Relaxed structures from a DFT study of the asymmetric 46.4° grain boundary (12 -11 5)/(16 -3 -5) (Σ29) in CsCl-type RhAl

They can include metastable forms and reference structures, such as a clean host or a free molecule. Learned potentials proposed many of the starting structures, and made any amorphous part.

A form of the boundary (171 Al and 171 Rh atoms), relaxed in r2SCAN:
342
Lattice="8.9356 0 -0.0001 -3.9714 16.9076 0.0034 3.2489 -6.9035 30.6917" pbc="T T T"
Rh 7.449 1.484 0.082
Al 0.995 9.938 0.081
Rh 4.467 4.458 0.265
Al -1.987 12.916 0.265
Rh 1.488 7.431 0.436
Al 3.971 15.889 0.448
Al 4.967 1.951 0.612
Rh -1.491 10.407 0.605
Al 1.988 4.933 0.789
Rh 4.465 13.384 0.782
Al -0.993 7.898 0.97
Rh 1.489 16.349 0.959
Rh 2.483 2.42 1.132
Al 4.964 10.871 1.14
Rh -0.495 5.399 1.308
Al 1.984 13.856 1.313
Al 2.979 -0.088 1.489
Rh 5.461 8.361 1.481
Al 0.006 2.892 1.646
Rh 2.481 11.345 1.644
Al 5.952 5.863 1.847
Rh -0.501 14.321 1.832
Rh 0.501 0.377 2.007
Al 2.979 8.83 2.019
Rh 6.455 3.357 2.165
Al 0.004 11.82 2.169
Rh 3.468 6.33 2.36
Al -2.987 14.78 2.395
Al 6.951 0.842 2.537
Rh 0.498 9.289 2.514
Al 3.977 3.831 2.714
Rh -2.488 12.286 2.689
Al 0.991 6.792 2.93
Rh 3.474 15.251 2.895
Rh 4.472 1.304 3.038
Al -1.99 9.763 3.053
Rh 1.499 4.298 3.21
Al 3.986 12.769 3.212
Rh -1.494 7.258 3.417
Al 0.991 15.702 3.446
Al 1.992 1.777 3.591
Rh 4.472 10.229 3.555
Rh 1.494 13.225 3.733
Al 7.955 4.788 3.755
Rh 2.487 -0.733 3.925
Rh 8.445 2.264 4.041
Al 4.95 7.713 3.965
Al 1.989 10.715 4.064
Rh 5.449 5.236 4.265
Al -0.991 13.69 4.32
Al 8.927 -0.291 4.499
Rh 2.487 8.192 4.451
Rh -0.518 11.179 4.539
Al 5.953 2.738 4.603
Rh 5.461 14.156 4.839
Al 2.981 5.704 4.909
Rh 6.46 0.187 4.96
Al -0.02 8.617 5.015
Rh 3.473 3.188 5.107
Al 5.969 11.673 5.144
Rh 0.521 6.173 5.364
Al 3.952 0.617 5.537
Rh 6.447 9.105 5.469
Al 3.025 14.629 5.524
Al 1.049 3.735 5.629
Rh 3.485 12.137 5.559
Rh 0.541 15.075 5.873
Rh 1.483 1.13 5.959
Al 7.002 6.635 6.015
Rh 7.414 4.167 6.104
Al 3.907 9.539 6.086
Al 0.978 12.657 6.163
Al 2.062 -1.346 6.448
Al 7.899 1.637 6.388
Rh 4.505 7.091 6.396
Rh 1.422 10.101 6.364
Rh -1.54 13.095 6.731
Al 4.913 4.63 6.791
Rh 5.405 2.051 6.918
Al -1.046 10.489 6.94
Rh 8.57 -0.848 7.01
Al 2.117 7.625 7.09
Rh 2.472 5.121 7.398
Rh 5.391 10.951 7.411
Al 2.892 2.366 7.5
Al 6.152 -0.376 7.571
Rh -0.344 7.982 7.562
Al 4.974 13.629 7.741
Rh 0.419 3.092 7.833
Al 2.872 11.602 7.798
Al 6.092 8.483 7.985
Rh 2.443 14.058 8.015
Rh 3.695 -0.153 8.088
Al 6.838 3.482 8.404
Rh 6.399 5.977 8.418
Rh 0.379 11.876 8.405
Al -0.044 5.535 8.549
Al 8.518 1.124 8.843
Rh 2.078 9.625 8.925
Rh 4.358 3.554 9.041
Al -2.094 11.993 9.033
Al -0.302 14.234 8.994
Al 1.49 -0.842 9.096
Rh 4.021 7.604 9.153
Rh 6.09 1.301 9.526
Al -0.336 9.704 9.478
Al 1.835 3.6 9.662
Rh 4.227 11.865 9.726
Rh 8.033 -0.957 9.912
Al 1.59 7.446 9.877
Al 3.629 1.322 10.087
Rh 6.117 9.721 10.146
Al 3.706 5.51 10.342
Al 5.575 -1.026 10.391
Rh 8.184 3.322 10.399
Al 1.753 11.768 10.373
Rh 6.152 13.917 10.413
Rh -0.842 7.483 10.543
Rh 1.192 1.178 10.79
Al 3.682 9.579 10.775
Rh 3.169 -1.004 11.134
Al 5.701 3.308 11.063
Al 5.636 7.392 11.105
Rh -0.772 11.723 11.071
Al 3.619 13.817 11.072
Rh 1.137 5.39 11.179
Al 7.614 1.071 11.496
Rh 1.175 9.537 11.596
Rh 3.173 3.25 11.718
Al 5.675 11.673 11.725
Al 7.571 5.334 11.754
Rh 1.155 13.774 11.811
Al 9.585 -1.041 11.954
Rh 3.15 7.386 12.015
Rh 5.117 1.031 12.22
Al -1.33 9.472 12.159
Al 0.69 3.145 12.407
Rh 3.155 11.611 12.432
Al -1.324 13.736 12.479
Rh 5.129 5.268 12.564
Rh 7.092 -1.127 12.692
Al 0.615 7.344 12.691
Al 2.65 0.964 12.844
Rh 5.12 9.429 12.917
Rh 7.12 3.093 13.109
Al 0.674 11.546 13.11
Al 2.628 5.205 13.243
Rh 5.123 13.647 13.247
Al 4.597 -1.181 13.344
Rh 7.08 7.277 13.393
Rh 9.086 0.925 13.603
Al 2.648 9.377 13.613
Al 4.634 3.025 13.782
Rh -1.825 11.485 13.805
Al 2.612 13.586 13.92
Rh 0.139 5.126 13.962
Rh 2.129 -1.227 14.078
Al 4.604 7.23 14.107
Al 6.598 0.859 14.283
Rh 0.134 9.321 14.314
Rh 2.141 2.96 14.482
Al 4.628 11.416 14.492
Al 6.595 5.072 14.647
Rh 0.129 13.523 14.657
Al 8.566 -1.293 14.787
Rh 2.118 7.168 14.814
Rh 4.103 0.801 14.981
Al 6.591 9.264 14.994
Al 8.594 2.906 15.197
Rh 2.131 11.366 15.206
Al 1.624 -3.449 15.347
Rh 4.106 5.005 15.347
Rh 6.081 -1.355 15.487
Al -0.381 7.104 15.496
Al 1.622 0.746 15.699
Rh 4.11 9.209 15.712
Rh 6.095 2.842 15.879
Al -0.353 11.303 15.906
Rh 8.083 -3.513 16.037
Al 1.618 4.939 16.046
Al 3.585 -1.405 16.201
Rh 6.072 7.05 16.212
Rh 8.079 0.689 16.379
Al 1.614 9.152 16.41
Al 3.608 2.78 16.586
Rh 6.083 11.237 16.615
Rh 8.074 4.884 16.731
Al 5.601 -3.576 16.773
Rh 10.038 -1.475 16.888
Al 3.578 6.985 16.911
Al 5.565 0.633 17.08
Rh -0.873 9.085 17.09
Rh 1.133 2.733 17.3
Al 3.616 11.192 17.349
Rh 3.09 -3.637 17.446
Al 5.585 4.805 17.45
Al 7.539 -1.536 17.583
Rh 1.093 6.917 17.584
Rh 3.093 0.581 17.777
Al 5.562 9.046 17.849
Al 7.597 2.666 18.003
Rh 1.121 11.137 18.001
Rh 3.084 4.742 18.129
Al 9.537 -3.726 18.214
Rh 5.058 -1.601 18.262
Al 7.522 6.865 18.286
Al 9.543 0.538 18.534
Rh 3.096 8.979 18.473
Rh 5.063 2.624 18.678
Al -1.372 11.051 18.739
Rh 7.058 -3.764 18.882
Al 0.642 4.676 18.939
Al 2.537 -1.663 18.968
Rh 5.04 6.76 18.975
Rh 7.038 0.473 19.097
Al 0.599 8.94 19.197
Rh 7.075 4.621 19.514
Al 4.594 -3.807 19.621
Rh 8.985 -1.712 19.623
Al 2.577 2.618 19.588
Al 2.511 6.702 19.631
Rh 5.044 11.014 19.559
Al 4.531 0.432 19.918
Rh 7.021 8.832 19.903
Rh 9.055 2.527 20.15
Rh 2.061 -3.906 20.28
Al 6.46 -1.758 20.32
Rh 0.029 6.688 20.295
Al 2.638 11.037 20.302
Al 4.506 4.5 20.351
Rh 2.096 0.289 20.547
Al 4.584 8.689 20.606
Al 6.623 2.565 20.817
Rh 0.18 10.967 20.781
Rh 3.986 -1.855 20.967
Al 6.378 6.41 21.031
Al 8.548 0.306 21.215
Rh 2.123 8.709 21.167
Rh 4.192 2.407 21.54
Al 6.723 10.852 21.597
Al 8.515 -4.224 21.699
Al 10.306 -1.983 21.66
Rh 3.855 6.456 21.652
Rh 6.135 0.386 21.768
Al -0.305 8.886 21.85
Al 8.256 4.475 22.144
Rh 7.834 -1.865 22.288
Rh 1.814 4.034 22.275
Al 1.374 6.528 22.289
Rh 4.518 10.164 22.605
Rh 5.77 -4.048 22.678
Al 2.12 1.527 22.708
Al 5.34 -1.592 22.895
Rh 7.794 6.918 22.86
Al 3.239 -3.619 22.952
Rh 8.556 2.028 23.131
Al 2.06 10.386 23.122
Al 5.321 7.644 23.193
Rh 2.821 -0.941 23.282
Rh 5.741 4.889 23.295
Al 6.096 2.385 23.604
Rh -0.357 10.858 23.683
Al 9.259 -0.478 23.753
Rh 2.807 7.959 23.775
Al 3.3 5.38 23.902
Rh 9.753 -3.085 23.962
Al 6.151 11.357 24.245
Rh 6.791 -0.091 24.329
Rh 3.707 2.919 24.297
Al 0.314 8.373 24.305
Al 7.235 -2.647 24.53
Al 4.306 0.471 24.607
Rh 0.799 5.844 24.589
Al 1.21 3.375 24.678
Rh 6.73 8.88 24.734
Rh 7.672 -5.065 24.82
Rh 4.727 -2.127 25.134
Al 7.164 6.276 25.064
Al 5.188 -4.618 25.169
Rh 1.766 0.905 25.225
Al 4.26 9.393 25.156
Rh 7.692 3.838 25.33
Al 2.244 -1.662 25.549
Rh 4.74 6.822 25.586
Al 8.232 1.393 25.678
Rh 1.753 9.823 25.733
Al 5.232 4.307 25.784
Rh 2.752 -4.146 25.855
Al 2.26 7.272 26.09
Rh 8.73 -1.169 26.154
Rh 5.726 1.818 26.242
Al -0.715 10.301 26.194
Al 9.204 -3.68 26.374
Rh 2.764 4.775 26.428
Al 6.224 -0.705 26.629
Al 3.262 2.298 26.728
Rh -0.232 7.747 26.652
Rh 5.725 10.743 26.768
Al 0.258 5.222 26.938
Rh 6.718 -3.215 26.96
Rh 3.74 -0.218 27.138
Al 6.22 8.233 27.102
Al 7.221 -5.692 27.247
Rh 9.707 2.752 27.276
Al 4.227 -2.758 27.482
Rh 6.714 5.712 27.483
Al 10.203 0.247 27.64
Rh 3.741 8.707 27.655
Rh 4.738 -5.24 27.798
Al 7.221 3.218 27.763
Rh 10.7 -2.275 28.004
Al 4.236 6.179 27.979
Rh 7.715 0.721 28.179
Al 1.261 9.168 28.157
Al 11.199 -4.769 28.298
Rh 4.744 3.68 28.333
Al 8.209 -1.809 28.524
Rh 1.758 6.653 28.529
Al 5.234 1.18 28.674
Rh 7.712 9.633 28.686
Al 2.261 4.148 28.846
Rh 8.713 -4.311 28.861
Rh 5.732 -1.335 29.049
Al 8.207 7.119 29.048
Rh 2.751 1.65 29.213
Al 5.234 10.098 29.204
Al 6.229 -3.846 29.38
Rh 8.708 4.611 29.385
Al 3.249 -0.86 29.553
Rh 5.73 7.591 29.561
Rh 6.723 -6.339 29.734
Al 9.206 2.112 29.723
Rh 3.748 -3.374 29.912
Al 6.225 5.077 29.904
Rh 9.703 -0.397 30.088
Al 3.246 8.059 30.081
Al 4.242 -5.879 30.245
Rh 6.724 2.579 30.257
Al 10.2 -2.906 30.428
Rh 3.745 5.552 30.428
Al 7.218 0.073 30.612
Rh 0.763 8.526 30.611

A form of the boundary (185 Al and 185 Rh atoms), relaxed in r2SCAN:
370
Lattice="8.9356 0 -0.0022 -3.9714 16.9076 0.0073 1.2825 7.3068 33.1479" pbc="T T T"
Rh 2.977 1.485 0.1
Al 5.456 9.937 0.097
Rh 0.001 4.46 0.261
Al 2.481 12.912 0.259
Rh 5.957 7.435 0.432
Al -0.495 15.89 0.434
Al 0.495 1.952 0.633
Rh 2.976 10.401 0.618
Al 6.457 4.928 0.787
Rh -0.003 13.38 0.778
Al 3.477 7.904 0.96
Rh -2.98 16.359 0.952
Rh 6.952 2.415 1.139
Al 0.493 10.871 1.147
Rh 3.974 5.394 1.304
Al -2.482 13.848 1.31
Rh 0.993 8.374 1.482
Al 3.474 16.826 1.49
Al 4.469 2.886 1.668
Rh -1.987 11.335 1.656
Al 1.497 5.869 1.814
Rh 3.971 14.318 1.812
Al -1.496 8.835 2.022
Rh 0.991 17.293 2.005
Rh 1.99 3.351 2.186
Al 4.467 11.803 2.197
Rh -0.991 6.332 2.338
Al 1.495 14.794 2.339
Rh 4.957 9.304 2.534
Al 2.474 0.843 2.573
Al -0.495 3.816 2.715
Rh 1.986 12.263 2.689
Al 5.468 6.806 2.884
Rh -0.997 15.259 2.861
Rh 0.001 1.316 3.072
Al 2.479 9.764 3.109
Rh 5.962 4.278 3.215
Al -0.501 12.738 3.226
Rh 2.988 7.271 3.383
Al 5.476 15.742 3.383
Al 6.453 1.767 3.624
Rh -0.006 10.232 3.59
Rh 5.961 13.203 3.728
Al 3.483 4.752 3.765
Al 0.508 7.762 3.929
Rh 2.984 16.198 3.907
Rh 3.978 2.241 4.099
Al 6.438 10.686 4.14
Rh 1 5.237 4.215
Al 3.479 13.69 4.236
Rh 6.937 8.21 4.44
Al 0.499 16.664 4.494
Rh 3.976 11.166 4.626
Al 1.482 2.682 4.678
Rh 0.972 14.154 4.712
Al 7.443 5.712 4.778
Rh -1.984 17.129 5.014
Rh 7.951 3.161 5.137
Al 4.47 8.677 5.083
Al 1.469 11.59 5.19
Rh 4.963 6.162 5.28
Al -1.476 14.648 5.316
Rh 2.01 9.146 5.538
Rh -1 12.079 5.64
Al 5.444 3.592 5.713
Rh 4.975 15.11 5.731
Al 4.515 17.602 5.703
Al 2.54 6.709 5.801
Rh 2.031 18.048 6.05
Rh 2.974 4.105 6.133
Al -0.445 9.608 6.186
Rh -0.033 7.14 6.277
Al 5.395 12.513 6.261
Al 2.469 15.63 6.337
Rh 2.912 13.074 6.536
Al 3.552 1.628 6.622
Al 0.454 4.613 6.566
Rh 5.994 10.065 6.572
Rh -0.049 16.069 6.907
Al 6.404 7.603 6.967
Rh 6.897 5.027 7.093
Al 0.444 13.461 7.113
Rh 1.125 2.128 7.187
Al 3.604 10.597 7.264
Rh 3.964 8.096 7.57
Rh -2.053 13.928 7.581
Al 7.643 2.6 7.749
Al 4.382 5.343 7.675
Rh 1.142 10.955 7.733
Al -2.47 16.605 7.919
Rh 1.91 6.075 8.006
Al 4.364 14.574 7.97
Al -1.358 11.46 8.153
Rh 3.933 17.031 8.193
Rh 5.183 2.826 8.255
Al -0.604 6.46 8.582
Rh -1.045 8.955 8.589
Rh 1.872 14.846 8.578
Al 1.448 8.51 8.739
Al 1.085 4.104 9.021
Rh 3.574 12.591 9.096
Rh 5.85 6.529 9.218
Al -0.601 14.963 9.205
Al 1.195 17.208 9.171
Al 2.986 2.134 9.273
Rh 5.516 10.564 9.332
Al 1.16 12.671 9.649
Rh 7.587 4.278 9.704
Al 3.327 6.572 9.84
Rh 5.721 14.834 9.897
Al 3.089 10.412 10.057
Rh -3.377 18.929 10.088
Al 5.124 4.296 10.261
Rh -1.324 12.685 10.317
Al 5.204 8.474 10.532
Al 3.247 14.737 10.542
Rh 0.746 6.293 10.579
Rh -1.29 16.89 10.586
Al 3.1 18.859 10.565
Rh 0.656 10.448 10.719
Al 5.178 12.543 10.946
Rh 2.69 4.149 10.972
Al 7.195 6.285 11.241
Rh 0.723 14.69 11.239
Al 5.114 16.791 11.238
Al 7.135 10.355 11.283
Rh 0.695 18.878 11.31
Rh 2.633 8.357 11.367
Al 0.175 4.045 11.674
Rh 2.671 12.502 11.769
Rh 4.668 6.22 11.9
Al 0.131 8.302 11.937
Al -1.764 14.642 11.891
Rh 2.652 16.748 11.978
Al -1.825 18.841 12.13
Rh 4.649 10.352 12.198
Al 0.167 12.436 12.328
Rh 6.614 4.006 12.403
Al 2.187 6.116 12.59
Rh 4.652 14.582 12.595
Al 0.173 16.71 12.643
Rh 6.623 8.235 12.76
Al 2.114 10.31 12.87
Rh 4.619 18.756 12.871
Al 4.15 3.939 13.025
Rh 6.616 12.395 13.089
Rh 8.616 6.065 13.291
Al 2.171 14.515 13.269
Al 4.126 8.171 13.429
Rh -2.318 16.62 13.421
Al 2.125 18.702 13.517
Rh -0.354 10.242 13.573
Rh 1.646 3.898 13.787
Al 4.147 12.343 13.779
Al 6.129 5.997 13.966
Rh -0.326 14.453 13.965
Al 4.109 16.562 14.081
Rh 1.635 8.094 14.161
Al 6.109 10.195 14.289
Rh -0.342 18.657 14.254
Al 8.096 3.833 14.461
Rh 1.634 12.286 14.489
Al 6.126 14.385 14.646
Rh 3.639 5.931 14.669
Al 8.092 8.041 14.833
Rh 1.631 16.499 14.813
Rh 3.621 10.134 14.998
Al -2.838 18.589 14.964
Rh 5.606 3.774 15.176
Al -0.842 12.227 15.156
Al 1.152 5.878 15.373
Rh 3.63 14.334 15.36
Al -0.845 16.437 15.497
Rh 5.601 7.973 15.555
Al 1.125 10.071 15.684
Rh 3.614 18.531 15.674
Al 3.127 3.717 15.869
Rh 5.61 12.171 15.884
Al 1.145 14.275 16.048
Rh 7.594 5.815 16.067
Al 3.119 7.911 16.236
Rh 5.605 16.374 16.202
Rh 7.585 10.014 16.398
Al 1.127 18.473 16.372
Rh 9.573 3.66 16.571
Al 3.119 12.113 16.573
Rh -1.346 14.213 16.747
Al 5.111 5.754 16.773
Rh 0.633 7.853 16.944
Al 3.119 16.315 16.909
Al 5.094 9.952 17.097
Rh -1.355 18.412 17.078
Rh 0.629 12.056 17.262
Al 3.111 20.51 17.276
Rh 2.625 5.696 17.472
Al 5.114 14.156 17.462
Al 7.084 7.79 17.649
Rh 0.638 16.254 17.591
Rh 2.609 9.892 17.786
Al 5.087 18.349 17.772
Al 7.081 12 17.99
Rh 0.632 20.453 17.97
Rh 2.617 14.093 18.148
Al 9.076 5.638 18.181
Rh 4.608 7.728 18.332
Al -1.854 16.186 18.312
Al 0.113 9.841 18.5
Rh 2.599 18.296 18.476
Rh 4.605 11.941 18.656
Al -1.857 20.394 18.684
Rh 6.581 5.57 18.891
Al 0.13 14.032 18.857
Rh 4.603 16.133 18.984
Al 2.129 7.665 19.065
Rh 6.565 9.774 19.18
Al 0.11 18.23 19.18
Al 2.091 11.884 19.366
Rh 4.593 20.329 19.358
Al 4.113 5.525 19.628
Rh 6.592 13.985 19.573
Rh 8.556 7.607 19.724
Al 2.113 16.056 19.716
Al 4.067 9.712 19.877
Rh -2.377 18.162 19.855
Rh -0.378 11.832 20.057
Al 2.089 20.288 20.12
Rh 1.619 5.47 20.275
Al 4.125 13.917 20.276
Rh -0.385 15.992 20.385
Al 6.066 7.517 20.503
Rh 1.586 9.645 20.55
Al 4.051 18.111 20.555
Rh -0.375 20.221 20.743
Al 6.072 11.791 20.818
Rh 1.59 13.875 20.948
Al 8.063 5.386 21.016
Rh 3.586 7.479 21.168
Al 6.108 15.925 21.209
Rh 1.571 18.007 21.246
Al 8.003 9.585 21.255
Rh 3.567 11.725 21.376
Al 6.063 20.182 21.471
Rh 5.544 5.349 21.836
Rh 3.606 15.87 21.778
Al 1.125 7.436 21.908
Rh 5.516 9.537 21.906
Al -0.896 13.872 21.862
Al -0.957 17.942 21.905
Al 1.061 11.684 22.2
Rh 3.549 20.078 22.174
Rh 5.582 13.779 22.426
Al 3.138 5.368 22.58
Rh 7.529 7.337 22.559
Al 2.992 9.49 22.603
Al 1.035 15.752 22.613
Rh 5.493 17.934 22.567
Rh 7.563 11.542 22.829
Al 1.114 19.931 22.884
Rh 9.616 5.298 23.057
Al 3.149 13.815 23.089
Rh 0.518 9.393 23.249
Al 2.912 17.655 23.305
Rh -1.348 19.949 23.441
Al 5.079 11.556 23.496
Rh 0.723 13.663 23.813
Al 6.84 9.264 23.94
Rh 0.388 17.698 23.928
Al 3.252 22.093 23.872
Al 5.043 7.019 23.975
Rh 2.665 11.636 24.049
Al 5.154 20.123 24.124
Al 4.791 15.716 24.407
Rh 4.367 9.381 24.568
Rh 7.283 15.272 24.556
Al 6.843 17.767 24.563
Rh 1.055 21.401 24.89
Rh 2.305 7.195 24.952
Al 7.596 12.767 24.993
Rh 4.329 18.152 25.139
Al 8.709 7.622 25.226
Al 1.875 9.653 25.175
Rh 5.096 13.272 25.412
Al -1.405 21.627 25.397
Al 1.856 18.884 25.471
Rh 8.292 10.299 25.564
Rh 2.275 16.13 25.575
Al 2.635 13.63 25.881
Al 5.794 10.766 26.032
Rh 5.114 22.099 25.959
Rh -0.659 19.2 26.053
Rh 6.288 8.158 26.239
Al -0.165 16.624 26.178
Al 2.687 22.599 26.523
Rh 3.327 11.152 26.61
Rh 0.245 14.162 26.573
Al 5.785 19.613 26.58
Al 3.769 8.596 26.809
Al 0.843 11.714 26.884
Rh 6.272 17.086 26.869
Al 6.683 14.619 26.96
Rh 3.265 20.122 27.012
Rh 4.207 6.179 27.096
Al 3.699 17.518 27.344
Al 1.723 6.625 27.443
Rh 1.263 9.116 27.414
Al 0.795 20.635 27.432
Rh 7.239 12.148 27.505
Rh 4.229 15.081 27.607
Al 7.715 9.579 27.829
Rh 1.275 18.065 27.865
Al 4.769 12.637 27.956
Rh -1.712 21.066 28.009
Rh 8.223 7.098 28.131
Al 1.768 15.55 28.062
Rh 5.267 10.073 28.434
Al -1.205 18.514 28.368
Rh 2.263 13.061 28.52
Al 4.757 21.545 28.468
Al 5.74 7.563 28.651
Rh -0.698 16.017 28.705
Al 2.76 10.537 28.91
Rh 5.239 18.989 28.93
Al -0.2 13.541 29.005
Rh 2.261 21.986 29.046
Rh 3.254 8.029 29.238
Al 5.73 16.465 29.216
Rh 0.277 11.024 29.417
Al 2.755 19.474 29.38
Al -0.215 22.46 29.521
Rh 6.245 13.995 29.555
Al 0.762 8.485 29.763
Rh 3.25 16.956 29.763
Al 6.74 11.489 29.919
Rh 0.277 19.949 29.931
Al 3.76 14.462 30.036
Rh 6.238 22.911 30.074
Rh 7.236 8.968 30.285
Al 0.771 17.421 30.261
Al 6.734 20.411 30.43
Rh 4.252 11.964 30.456
Rh 1.281 14.923 30.612
Al 3.765 23.384 30.572
Al 4.744 9.433 30.806
Rh 7.23 17.894 30.807
Al 1.771 12.424 30.948
Rh 4.249 20.876 30.96
Rh 5.248 6.934 31.14
Al 7.734 15.392 31.124
Rh 2.267 9.909 31.333
Al 4.741 18.358 31.331
Rh 8.226 12.892 31.489
Al 1.769 21.341 31.477
Al 2.764 7.401 31.655
Rh 5.245 15.853 31.663
Al 8.72 10.379 31.836
Rh 2.265 18.833 31.841
Al 5.746 13.356 31.998
Rh -0.713 21.812 32.006
Rh 9.218 7.868 32.194
Al 2.761 16.323 32.186
Rh 6.241 10.846 32.368
Al -0.218 19.299 32.358
Rh 3.263 13.826 32.528
Al 5.744 22.275 32.513
Al 6.734 8.337 32.711
Rh 0.282 16.792 32.714
Al 3.758 11.315 32.887
Rh 6.237 19.767 32.884
Al 0.782 14.29 33.049
Rh 3.262 22.742 33.045
